Relaxed crystal structures

BaSe2 (C2/c), relaxed in PBE:
{"group": "C2/c", "cell": {"a": 9.739, "b": 4.993, "c": 9.442, "beta": 117.63}, "sites": [["Ba", "4e", 0, 0.1271, 0.25], ["Se", "8f", 0.1554, 0.3744, 0.0264]]}

BaTiSe3 (P63/mmc), relaxed in PBE:
{"group": "P6_3/mmc", "cell": {"a": 7.091, "c": 6.034}, "sites": [["Ba", "2d", "1/3", "2/3", 0.75], ["Ti", "2a", 0, 0, 0], ["Se", "6h", 0.1694, 0.3388, 0.25]]}

BaZrSe3 (P63/mmc), relaxed in PBE:
{"group": "P6_3/mmc", "cell": {"a": 7.214, "c": 6.425}, "sites": [["Ba", "2d", "1/3", "2/3", 0.75], ["Zr", "2a", 0, 0, 0], ["Se", "6h", 0.1732, 0.3464, 0.25]]}

Ba2LaBiSe2 (I4/mmm), relaxed in PBE:
{"group": "I4/mmm", "cell": {"a": 4.7, "c": 20.011}, "sites": [["La", "2a", 0, 0, 0], ["Bi", "2b", 0, 0, 0.5], ["Se", "4e", 0, 0, 0.1605], ["Ba", "4e", 0, 0, 0.3292]]}

Ba4PrBiSe4 (I4/mmm), relaxed in PBE:
{"group": "I4/mmm", "cell": {"a": 4.679, "c": 33.331}, "sites": [["Pr", "2a", 0, 0, 0], ["Bi", "2b", 0, 0, 0.5], ["Se", "4e", 0, 0, 0.0964], ["Ba", "4e", 0, 0, 0.1992], ["Se", "4e", 0, 0, 0.2987], ["Ba", "4e", 0, 0, 0.3982]]}

BaCu2Se2 (I4/mmm), relaxed in PBE:
{"group": "I4/mmm", "cell": {"a": 4.07, "c": 13.185}, "sites": [["Ba", "2a", 0, 0, 0], ["Cu", "4d", 0, 0.5, 0.25], ["Se", "4e", 0, 0, 0.3633]]}

Ba4LaSbSe4 (P4/nmm), relaxed in PBE:
{"group": "P4/nmm", "origin": 2, "cell": {"a": 4.686, "c": 33.237}, "sites": [["La", "2c", 0.25, 0.25, 0.0508], ["Se", "2c", 0.25, 0.25, 0.1468], ["Ba", "2c", 0.25, 0.25, 0.2489], ["Se", "2c", 0.25, 0.25, 0.3493], ["Ba", "2c", 0.25, 0.25, 0.4498], ["Se", "2c", 0.25, 0.25, 0.5501], ["Ba", "2c", 0.25, 0.25, 0.6504], ["Se", "2c", 0.25, 0.25, 0.7502], ["Ba", "2c", 0.25, 0.25, 0.8503], ["Sb", "2c", 0.25, 0.25, 0.9529]]}

Ba4LaBiSe4 (P4/nmm), relaxed in PBE:
{"group": "P4/nmm", "origin": 2, "cell": {"a": 4.706, "c": 33.316}, "sites": [["La", "2c", 0.25, 0.25, 0.0524], ["Se", "2c", 0.25, 0.25, 0.1481], ["Ba", "2c", 0.25, 0.25, 0.2499], ["Se", "2c", 0.25, 0.25, 0.3499], ["Ba", "2c", 0.25, 0.25, 0.45], ["Se", "2c", 0.25, 0.25, 0.5499], ["Ba", "2c", 0.25, 0.25, 0.6498], ["Se", "2c", 0.25, 0.25, 0.7492], ["Ba", "2c", 0.25, 0.25, 0.8487], ["Bi", "2c", 0.25, 0.25, 0.9526]]}
